Relaxed structures from a DFT study of these cases:
- H2 adsorbed on a full inhibitor layer of 1,2,4-triazole (bound by triazole + OH* → C2H2N3* + H2O; 3.4 per nm²) on amorphous SiO2 with 4.1 OH per nm²
- the reaction C2H2N3* + H2 → triazole + H* at a full inhibitor layer of 1,2,4-triazole (bound by triazole + OH* → C2H2N3* + H2O; 3.4 per nm²) on amorphous SiO2 with 4.1 OH per nm²

They can include metastable forms and reference structures, such as a clean host or a free molecule. Learned potentials proposed many of the starting structures, and made any amorphous part.

A slab (C10H17N15O55Si29), relaxed in r2SCAN+rVV10 with the first 34 atoms held:
126
Lattice="12.0481 0 0 -0.1842 12.0409 0 0 0 30" pbc="T T F"
H 6.495 8.504 6
H 1.397 2.37 6.221
H 5.891 4.253 6.189
H 11.44 11.547 6.235
O 0.269 11.591 6.618
O 0.771 2.226 6.933
O 8.161 3.645 7.092
H 10.633 4.226 7.212
Si 6.606 3.958 7.436
Si 6.571 8.685 7.449
Si 0.771 0.764 7.654
O 7.192 10.182 7.744
H 2.94 4.14 7.884
Si 9.444 3.98 8.027
O 5.941 2.668 8.148
O 7.549 7.546 8.092
O 5.076 8.57 8.086
O 2.237 0.405 8.21
O 6.488 5.182 8.481
O 9.145 0.083 8.704
O 11.695 0.874 8.784
O 9.067 5.368 8.81
O 3.884 10.753 8.875
O 9.703 2.679 8.951
Si 7.654 6.183 8.968
Si 7.948 10.878 9.001
Si 3.326 0.06 9.346
Si 10.2 1.178 9.301
Si 4.285 9.267 9.312
O 8.806 9.659 9.647
O 2.968 8.441 9.835
O 6.863 11.426 10.101
O 5.329 9.28 10.562
O 2.308 11.819 10.685
Si 3.004 4.305 9.334
O 3.019 5.9 9.474
O 4.472 1.161 9.66
Si 5.354 2.518 9.657
O 4.369 3.742 9.986
O 1.791 3.629 10.172
O 7.312 6.469 10.512
Si 2.864 7.029 10.587
O 6.535 2.639 10.767
O 10.328 1.087 10.905
Si 9.231 9.475 11.196
O 1.42 6.813 11.298
O 10.726 9.994 11.42
O 11.724 3.267 11.562
O 4.144 7.043 11.594
Si 1.291 3.33 11.687
O 9.032 7.973 11.738
Si 7.124 11.477 11.715
O 9.038 3.163 11.753
Si 10.447 2.355 11.922
Si 4.998 8.398 11.933
Si 7.587 2.467 11.98
Si 7.701 7.063 11.951
Si 2.004 0.306 12.131
O 7.891 0.881 12.082
O 8.226 10.376 12.075
O 1.973 1.942 12.218
O 0.309 11.853 12.32
O 6.447 7.95 12.518
O 1.652 4.598 12.672
Si 11.422 10.624 12.737
Si 1.149 6.15 12.754
O 5.949 11.201 12.807
O 4.025 9.253 12.904
O 8.112 5.89 12.964
O 2.749 11.612 13.236
O 11.661 6.2 13.322
O 0.258 9.392 13.292
O 10.73 1.806 13.411
O 7.053 2.871 13.457
O 10.272 11.239 13.717
O 1.892 7.198 13.768
Si 3.361 10.292 13.961
H 8.143 9.052 14.168
Si 10.197 0.652 14.397
Si 1.121 8.534 14.352
Si 5.893 11.404 14.436
Si 8.562 5.566 14.477
O 9.152 4.077 14.579
O 6.12 0.916 14.806
O 8.707 1.096 14.813
Si 7.345 1.976 14.793
N 5.9 5.704 14.882
Si 11.296 6.57 14.882
O 2.278 9.511 14.888
H 10.018 3.923 15.042
O 9.704 6.601 15.024
O 4.514 10.787 14.962
C 8.065 9.577 15.104
N 7.186 10.59 15.293
N 7.143 5.942 15.429
O 0.016 7.91 15.379
N 11.697 4.001 15.64
H 4.028 6.33 15.561
C 5.097 6.331 15.715
N 11.091 0.542 15.885
N -0.029 5.316 15.877
N 0.07 11.927 15.853
H 0.731 2.265 16.13
C 0.664 3.339 16.164
N 8.783 9.363 16.183
N 7.181 2.831 16.3
H 5.07 3.168 16.506
C 1.166 5.334 16.526
C 6.974 6.699 16.547
N 7.335 11.049 16.586
N 1.621 4.119 16.723
H 1.641 6.252 16.835
N 5.705 6.964 16.754
C 6.056 3.254 16.938
N 8.255 3.072 17.123
H 7.806 7.043 17.142
C 8.294 10.284 17.058
C 0.41 11.892 17.127
C 10.798 0.841 17.177
H 9.898 1.376 17.448
H 1.335 11.438 17.451
N 11.751 0.423 17.98
N 6.342 3.764 18.112
H 8.659 10.394 18.068
C 7.692 3.625 18.178
H 8.278 3.932 19.03

A slab (C10H19N15O55Si29), relaxed in r2SCAN+rVV10 with the first 34 atoms held:
128
Lattice="12.0481 0 0 -0.1842 12.0409 0 0 0 30" pbc="T T F"
H 6.495 8.504 6
H 1.397 2.37 6.221
H 5.891 4.253 6.189
H 11.44 11.547 6.235
O 0.269 11.591 6.618
O 0.771 2.226 6.933
O 8.161 3.645 7.092
H 10.633 4.226 7.212
Si 6.606 3.958 7.436
Si 6.571 8.685 7.449
Si 0.771 0.764 7.654
O 7.192 10.182 7.744
H 2.94 4.14 7.884
Si 9.444 3.98 8.027
O 5.941 2.668 8.148
O 7.549 7.546 8.092
O 5.076 8.57 8.086
O 2.237 0.405 8.21
O 6.488 5.182 8.481
O 9.145 0.083 8.704
O 11.695 0.874 8.784
O 9.067 5.368 8.81
O 3.884 10.753 8.875
O 9.703 2.679 8.951
Si 7.654 6.183 8.968
Si 7.948 10.878 9.001
Si 3.326 0.06 9.346
Si 10.2 1.178 9.301
Si 4.285 9.267 9.312
O 8.806 9.659 9.647
O 2.968 8.441 9.835
O 6.863 11.426 10.101
O 5.329 9.28 10.562
O 2.308 11.819 10.685
Si 3.003 4.307 9.333
O 3.004 5.9 9.484
O 4.471 1.163 9.661
Si 5.353 2.52 9.658
O 4.37 3.747 9.984
O 1.79 3.62 10.162
O 7.307 6.473 10.509
Si 2.855 7.033 10.595
O 6.533 2.644 10.772
O 10.327 1.092 10.906
Si 9.229 9.473 11.196
O 1.415 6.818 11.318
O 10.724 9.99 11.418
O 11.727 3.274 11.554
O 4.139 7.046 11.598
Si 1.294 3.329 11.679
O 9.026 7.972 11.743
Si 7.125 11.478 11.715
O 9.039 3.169 11.754
Si 10.45 2.363 11.919
Si 4.994 8.401 11.934
Si 7.589 2.47 11.982
Si 7.692 7.063 11.951
Si 2.004 0.31 12.128
O 7.89 0.884 12.081
O 8.23 10.381 12.076
O 1.975 1.944 12.211
O 0.308 11.86 12.303
O 6.442 7.955 12.52
O 1.664 4.593 12.663
Si 11.428 10.629 12.726
Si 1.156 6.14 12.773
O 5.951 11.196 12.805
O 4.019 9.258 12.902
O 8.085 5.879 12.959
O 2.748 11.618 13.235
O 0.278 9.4 13.271
O 10.737 1.822 13.41
O 11.679 6.154 13.37
O 7.07 2.872 13.465
O 10.289 11.248 13.718
O 1.898 7.194 13.782
H 4.365 3.65 14.029
Si 3.359 10.299 13.96
H 3.86 3.104 14.079
H 8.21 9.089 14.162
Si 1.125 8.54 14.342
Si 10.216 0.666 14.396
Si 5.896 11.397 14.434
Si 8.534 5.604 14.482
O 9.134 4.125 14.637
O 6.132 0.909 14.801
O 8.719 1.087 14.818
Si 7.356 1.967 14.795
N 5.871 5.755 14.895
Si 11.269 6.591 14.9
O 2.276 9.518 14.888
O 9.672 6.667 14.98
O 4.514 10.79 14.96
C 8.09 9.59 15.107
H 9.866 3.998 15.31
N 7.182 10.576 15.295
N 7.116 6.004 15.431
O 0.004 7.937 15.359
H 3.998 6.364 15.591
C 5.068 6.371 15.737
N 0.342 0.06 15.811
N 11.112 0.565 15.882
N 11.882 5.419 16.051
N 11.335 4.172 16.209
N 8.782 9.366 16.202
N 7.187 2.813 16.307
H 5.083 3.181 16.481
C 6.949 6.752 16.555
N 7.282 11.006 16.603
N 5.68 7.005 16.773
C 6.062 3.258 16.928
C 0.885 5.519 16.907
H 1.478 6.416 16.995
N 8.256 3.043 17.14
C 0.042 3.623 17.143
H 7.782 7.098 17.146
C 8.244 10.251 17.085
C 0.451 11.882 17.078
C 10.729 0.586 17.183
H 1.411 11.487 17.375
H 9.762 0.958 17.489
H 11.911 2.631 17.52
N 1.043 4.415 17.597
N 11.695 0.147 17.962
N 6.341 3.774 18.101
H 8.575 10.34 18.108
C 7.689 3.615 18.183
H 8.268 3.925 19.04

A slab (C10H19N15O55Si29), relaxed in r2SCAN+rVV10 with the first 34 atoms held:
128
Lattice="12.0481 0 0 -0.1842 12.0409 0 0 0 30" pbc="T T F"
H 6.495 8.504 6
H 1.397 2.37 6.221
H 5.891 4.253 6.189
H 11.44 11.547 6.235
O 0.269 11.591 6.618
O 0.771 2.226 6.933
O 8.161 3.645 7.092
H 10.633 4.226 7.212
Si 6.606 3.958 7.436
Si 6.571 8.685 7.449
Si 0.771 0.764 7.654
O 7.192 10.182 7.744
H 2.94 4.14 7.884
Si 9.444 3.98 8.027
O 5.941 2.668 8.148
O 7.549 7.546 8.092
O 5.076 8.57 8.086
O 2.237 0.405 8.21
O 6.488 5.182 8.481
O 9.145 0.083 8.704
O 11.695 0.874 8.784
O 9.067 5.368 8.81
O 3.884 10.753 8.875
O 9.703 2.679 8.951
Si 7.654 6.183 8.968
Si 7.948 10.878 9.001
Si 3.326 0.06 9.346
Si 10.2 1.178 9.301
Si 4.285 9.267 9.312
O 8.806 9.659 9.647
O 2.968 8.441 9.835
O 6.863 11.426 10.101
O 5.329 9.28 10.562
O 2.308 11.819 10.685
Si 3.004 4.305 9.334
O 3.02 5.899 9.473
O 4.472 1.161 9.66
Si 5.353 2.518 9.657
O 4.368 3.741 9.986
O 1.79 3.629 10.172
O 7.314 6.467 10.513
Si 2.866 7.029 10.586
O 6.535 2.638 10.767
O 10.329 1.087 10.905
Si 9.232 9.475 11.196
O 1.421 6.813 11.297
O 10.726 9.995 11.421
O 11.723 3.268 11.564
O 4.146 7.042 11.593
Si 1.29 3.33 11.688
O 9.034 7.973 11.737
Si 7.124 11.476 11.716
O 9.037 3.162 11.755
Si 10.447 2.354 11.922
Si 4.999 8.397 11.933
Si 7.585 2.466 11.981
Si 7.704 7.062 11.952
Si 2.005 0.305 12.132
O 7.891 0.88 12.083
O 8.226 10.375 12.075
O 1.97 1.941 12.217
O 0.314 11.846 12.328
O 6.449 7.949 12.517
O 1.652 4.599 12.671
Si 11.42 10.621 12.742
Si 1.151 6.151 12.753
O 5.949 11.198 12.807
O 4.026 9.251 12.903
O 8.117 5.892 12.967
O 2.758 11.616 13.234
O 11.663 6.205 13.319
O 0.245 9.382 13.301
O 10.73 1.803 13.411
O 7.049 2.871 13.457
O 10.268 11.239 13.719
O 1.896 7.199 13.767
Si 3.362 10.293 13.959
H 8.127 9.038 14.167
Si 10.195 0.651 14.398
Si 1.121 8.531 14.356
Si 5.894 11.402 14.436
Si 8.566 5.564 14.479
O 9.146 4.071 14.585
O 6.121 0.913 14.805
O 8.706 1.1 14.815
Si 7.343 1.977 14.794
N 5.903 5.723 14.874
Si 11.303 6.562 14.884
O 2.273 9.517 14.882
H 10.025 3.917 15.024
O 9.712 6.591 15.03
O 4.516 10.783 14.962
C 8.058 9.567 15.101
N 7.189 10.588 15.292
N 7.145 5.944 15.43
O 0.025 7.899 15.389
H 4.032 6.36 15.549
N 11.706 3.986 15.593
C 5.1 6.348 15.708
N 11.09 0.542 15.885
N -0.015 5.294 15.858
N 0.066 11.92 15.855
H 0.756 2.239 16.007
C 0.687 3.312 16.071
N 8.781 9.352 16.178
N 7.167 2.833 16.3
H 5.054 3.17 16.481
C 1.196 5.297 16.474
N 1.658 4.078 16.626
C 6.978 6.691 16.554
N 7.348 11.051 16.581
H 1.68 6.207 16.795
N 5.71 6.964 16.757
C 6.034 3.255 16.924
N 8.232 3.073 17.135
C 8.305 10.281 17.051
C 0.419 11.912 17.126
C 10.813 0.873 17.172
H 7.809 7.021 17.157
H 9.919 1.419 17.441
H 1.345 11.46 17.451
H 3.406 8.04 17.616
H 2.708 8.301 17.631
N 11.772 0.467 17.975
N 6.307 3.765 18.102
H 8.676 10.393 18.058
C 7.656 3.625 18.183
H 8.232 3.931 19.043

A slab (C10H17N15O55Si29), relaxed in r2SCAN+rVV10 with the first 34 atoms held:
126
Lattice="12.0481 0 0 -0.1842 12.0409 0 0 0 30" pbc="T T F"
H 6.495 8.504 6
H 1.397 2.37 6.221
H 5.891 4.253 6.189
H 11.44 11.547 6.235
O 0.269 11.591 6.618
O 0.771 2.226 6.933
O 8.161 3.645 7.092
H 10.633 4.226 7.212
Si 6.606 3.958 7.436
Si 6.571 8.685 7.449
Si 0.771 0.764 7.654
O 7.192 10.182 7.744
H 2.94 4.14 7.884
Si 9.444 3.98 8.027
O 5.941 2.668 8.148
O 7.549 7.546 8.092
O 5.076 8.57 8.086
O 2.237 0.405 8.21
O 6.488 5.182 8.481
O 9.145 0.083 8.704
O 11.695 0.874 8.784
O 9.067 5.368 8.81
O 3.884 10.753 8.875
O 9.703 2.679 8.951
Si 7.654 6.183 8.968
Si 7.948 10.878 9.001
Si 3.326 0.06 9.346
Si 10.2 1.178 9.301
Si 4.285 9.267 9.312
O 8.806 9.659 9.647
O 2.968 8.441 9.835
O 6.863 11.426 10.101
O 5.329 9.28 10.562
O 2.308 11.819 10.685
Si 3.008 4.301 9.328
O 3.01 5.895 9.47
O 4.472 1.163 9.661
Si 5.354 2.519 9.656
O 4.373 3.746 9.987
O 1.795 3.599 10.144
O 7.304 6.465 10.512
Si 2.856 7.027 10.581
O 6.541 2.643 10.761
O 10.327 1.1 10.907
Si 9.224 9.469 11.202
O 1.41 6.801 11.289
O 10.715 9.984 11.455
O 11.733 3.282 11.55
O 4.138 7.039 11.586
Si 1.303 3.317 11.663
O 9.012 7.966 11.741
Si 7.122 11.476 11.715
O 9.038 3.176 11.769
Si 10.454 2.373 11.918
Si 4.98 8.4 11.93
Si 7.588 2.471 11.977
Si 7.673 7.068 11.954
Si 1.999 0.292 12.135
O 7.882 0.883 12.085
O 8.225 10.379 12.079
O 1.964 1.929 12.211
O 0.311 11.826 12.324
O 6.428 7.964 12.52
O 1.711 4.582 12.633
Si 1.181 6.129 12.75
Si 11.412 10.617 12.774
O 5.942 11.186 12.796
O 3.999 9.251 12.89
O 8.021 5.895 12.994
O 2.747 11.607 13.243
O 10.74 1.843 13.41
O 11.72 6.086 13.368
O 0.219 9.375 13.351
O 7.04 2.873 13.451
O 1.915 7.197 13.74
O 10.282 11.278 13.752
Si 3.34 10.276 13.964
H 8.228 9.1 14.2
Si 10.214 0.702 14.414
Si 1.116 8.495 14.373
Si 5.88 11.377 14.423
Si 8.499 5.714 14.522
O 6.09 0.896 14.778
O 8.704 1.134 14.807
Si 7.308 1.953 14.768
O 9.062 4.225 14.754
Si 11.261 6.515 14.887
O 9.679 6.777 14.891
O 2.264 9.495 14.893
H 1.185 4.065 14.952
O 4.51 10.753 14.959
C 8.114 9.635 15.126
N 5.873 5.857 15.196
N 7.188 10.609 15.295
O 0.048 7.817 15.391
N 7.166 6.165 15.556
H 9.065 3.951 15.714
C 0.569 4.202 15.828
N 0.315 0.125 15.874
N 11.099 0.669 15.902
N 11.676 5.175 15.929
H 4.095 6.309 16.206
C 5.173 6.377 16.184
N 8.832 9.469 16.214
N 7.103 2.763 16.306
N 7.306 11.092 16.584
C 7.133 6.839 16.736
H 5.04 2.471 16.786
N 0.608 3.468 16.915
N 8.155 3.31 17
C 6.002 2.852 17.092
C 8.294 10.377 17.073
C 0.634 0.079 17.151
C 10.758 0.891 17.196
N 11.071 5.063 17.156
N 5.899 6.994 17.155
H 8.029 7.199 17.217
H 9.806 1.317 17.475
H 1.406 11.743 17.481
C 11.695 4.032 17.693
N 11.726 0.532 18.006
C 7.602 3.7 18.133
H 8.645 10.513 18.084
N 6.278 3.436 18.237
H 11.449 3.666 18.678
H 8.178 4.192 18.901

A slab (C8H16N12O55Si29), relaxed in r2SCAN+rVV10 with the first 34 atoms held:
120
Lattice="12.0481 0 0 -0.1842 12.0409 0 0 0 30" pbc="T T F"
H 6.495 8.504 6
H 1.397 2.37 6.221
H 5.891 4.253 6.189
H 11.44 11.547 6.235
O 0.269 11.591 6.618
O 0.771 2.226 6.933
O 8.161 3.645 7.092
H 10.633 4.226 7.212
Si 6.606 3.958 7.436
Si 6.571 8.685 7.449
Si 0.771 0.764 7.654
O 7.192 10.182 7.744
H 2.94 4.14 7.884
Si 9.444 3.98 8.027
O 5.941 2.668 8.148
O 7.549 7.546 8.092
O 5.076 8.57 8.086
O 2.237 0.405 8.21
O 6.488 5.182 8.481
O 9.145 0.083 8.704
O 11.695 0.874 8.784
O 9.067 5.368 8.81
O 3.884 10.753 8.875
O 9.703 2.679 8.951
Si 7.654 6.183 8.968
Si 7.948 10.878 9.001
Si 3.326 0.06 9.346
Si 10.2 1.178 9.301
Si 4.285 9.267 9.312
O 8.806 9.659 9.647
O 2.968 8.441 9.835
O 6.863 11.426 10.101
O 5.329 9.28 10.562
O 2.308 11.819 10.685
Si 3.008 4.306 9.33
O 3.008 5.899 9.473
O 4.471 1.164 9.661
Si 5.352 2.521 9.657
O 4.376 3.751 9.984
O 1.801 3.601 10.151
O 7.298 6.468 10.51
Si 2.85 7.028 10.588
O 6.534 2.641 10.77
O 10.323 1.098 10.906
Si 9.227 9.47 11.201
O 1.408 6.798 11.3
O 11.732 3.284 11.532
O 10.718 9.981 11.459
O 4.137 7.042 11.589
O 9.037 3.184 11.747
Si 1.302 3.324 11.67
O 9.009 7.968 11.737
Si 7.125 11.478 11.714
Si 10.453 2.382 11.9
Si 7.671 7.072 11.949
Si 4.979 8.401 11.93
Si 7.593 2.476 11.976
Si 1.996 0.295 12.133
O 7.882 0.886 12.094
O 8.229 10.383 12.079
O 1.958 1.929 12.211
O 0.309 11.825 12.324
O 6.426 7.964 12.523
O 1.696 4.582 12.645
Si 1.167 6.128 12.766
Si 11.418 10.612 12.778
O 5.945 11.186 12.796
O 4.005 9.258 12.893
O 8.02 5.896 12.986
O 2.746 11.61 13.242
O 10.727 1.854 13.394
O 11.705 6.111 13.375
O 0.221 9.373 13.36
O 7.08 2.884 13.463
O 1.918 7.198 13.745
O 10.283 11.279 13.753
Si 3.338 10.28 13.963
H 8.282 9.143 14.235
Si 10.229 0.707 14.399
Si 1.118 8.49 14.383
Si 5.879 11.383 14.419
Si 8.514 5.756 14.512
O 6.105 0.905 14.768
O 8.731 1.137 14.837
Si 7.331 1.951 14.77
O 9.102 4.278 14.778
Si 11.261 6.508 14.921
O 9.671 6.84 14.867
O 2.269 9.497 14.895
O 4.506 10.77 14.958
N 5.9 5.749 15.236
C 8.146 9.686 15.154
N 7.183 10.625 15.31
O 0.063 7.819 15.414
N 7.169 6.18 15.546
H 9.038 3.99 15.73
N 0.364 0.074 15.781
N 11.192 0.705 15.847
H 11.545 5.4 15.839
C 5.175 6.272 16.204
N 8.867 9.561 16.246
N 7.112 2.757 16.313
H 4.108 6.121 16.252
N 7.279 11.129 16.592
C 7.101 6.922 16.683
H 5.071 2.351 16.786
C 0.833 0.227 17.002
N 8.131 3.355 17.012
C 11.027 1.187 17.103
C 6.008 2.784 17.097
N 5.865 7.004 17.121
H 7.971 7.388 17.118
C 8.295 10.46 17.091
H 1.609 11.868 17.292
H 10.141 1.727 17.403
N 0.019 0.905 17.856
C 7.555 3.709 18.146
H 8.637 10.623 18.101
N 6.249 3.375 18.246
H 8.103 4.22 18.923

A slab (C8H16N12O55Si29), relaxed in r2SCAN+rVV10 with the first 34 atoms held:
120
Lattice="12.0481 0 0 -0.1842 12.0409 0 0 0 30" pbc="T T F"
H 6.495 8.504 6
H 1.397 2.37 6.221
H 5.891 4.253 6.189
H 11.44 11.547 6.236
O 0.269 11.59 6.618
O 0.771 2.226 6.933
O 8.161 3.645 7.092
H 10.634 4.226 7.212
Si 6.606 3.958 7.436
Si 6.571 8.685 7.449
Si 0.771 0.764 7.654
O 7.192 10.182 7.744
H 2.94 4.14 7.884
Si 9.444 3.98 8.027
O 5.941 2.668 8.148
O 7.549 7.546 8.092
O 5.076 8.57 8.086
O 2.237 0.405 8.21
O 6.488 5.182 8.481
O 9.145 0.083 8.704
O 11.695 0.874 8.784
O 9.067 5.368 8.81
O 3.884 10.753 8.875
O 9.703 2.679 8.951
Si 7.654 6.183 8.968
Si 7.948 10.878 9.001
Si 3.326 0.06 9.347
Si 10.2 1.178 9.301
Si 4.285 9.267 9.312
O 8.806 9.659 9.647
O 2.968 8.441 9.835
O 6.863 11.426 10.101
O 5.329 9.28 10.562
O 2.308 11.819 10.685
Si 3.007 4.306 9.329
O 3.01 5.9 9.471
O 4.472 1.163 9.662
Si 5.351 2.521 9.657
O 4.375 3.75 9.984
O 1.799 3.604 10.15
O 7.3 6.467 10.511
Si 2.85 7.027 10.587
O 6.532 2.642 10.772
O 10.321 1.097 10.906
Si 9.227 9.47 11.201
O 1.408 6.797 11.297
O 11.731 3.283 11.531
O 10.717 9.982 11.46
O 4.136 7.041 11.589
O 9.035 3.184 11.747
Si 1.301 3.325 11.669
O 9.008 7.969 11.74
Si 7.125 11.478 11.713
Si 10.451 2.382 11.899
Si 4.977 8.401 11.929
Si 7.59 2.476 11.978
Si 7.669 7.072 11.951
Si 1.996 0.296 12.132
O 7.878 0.887 12.097
O 8.232 10.386 12.079
O 1.958 1.93 12.21
O 0.309 11.826 12.323
O 6.424 7.964 12.525
O 1.693 4.582 12.645
Si 1.166 6.129 12.764
Si 11.417 10.613 12.778
O 5.944 11.179 12.792
O 4 9.258 12.889
O 8.015 5.898 12.992
O 2.745 11.612 13.243
O 10.724 1.856 13.394
O 11.704 6.113 13.371
O 0.22 9.375 13.362
O 7.079 2.886 13.465
O 1.917 7.2 13.741
O 10.285 11.281 13.756
Si 3.336 10.279 13.962
H 8.304 9.152 14.235
Si 10.227 0.71 14.4
Si 1.117 8.49 14.383
Si 5.879 11.376 14.414
Si 8.511 5.761 14.519
O 6.104 0.899 14.759
O 8.729 1.137 14.84
Si 7.327 1.949 14.77
O 9.088 4.281 14.794
Si 11.262 6.507 14.92
O 9.673 6.842 14.867
O 2.268 9.497 14.895
O 4.507 10.765 14.956
C 8.156 9.692 15.154
N 5.914 5.71 15.284
N 7.183 10.621 15.306
O 0.064 7.818 15.414
N 7.173 6.19 15.56
H 9.005 3.999 15.748
N 0.367 0.1 15.787
H 11.548 5.398 15.835
N 11.187 0.715 15.851
N 7.094 2.735 16.32
C 5.197 6.203 16.274
N 8.872 9.571 16.25
H 4.138 6.011 16.353
N 7.267 11.123 16.591
C 7.11 6.926 16.701
H 5.076 2.234 16.805
C 0.831 0.258 17.009
N 8.089 3.373 17.017
C 11.013 1.193 17.107
C 5.996 2.705 17.114
H 7.975 7.421 17.114
C 8.286 10.462 17.094
N 5.884 6.96 17.173
H 1.612 11.911 17.301
H 10.119 1.72 17.406
N 0.006 0.923 17.862
H 8.62 10.626 18.107
C 7.508 3.691 18.159
N 6.219 3.297 18.265
H 8.038 4.219 18.937
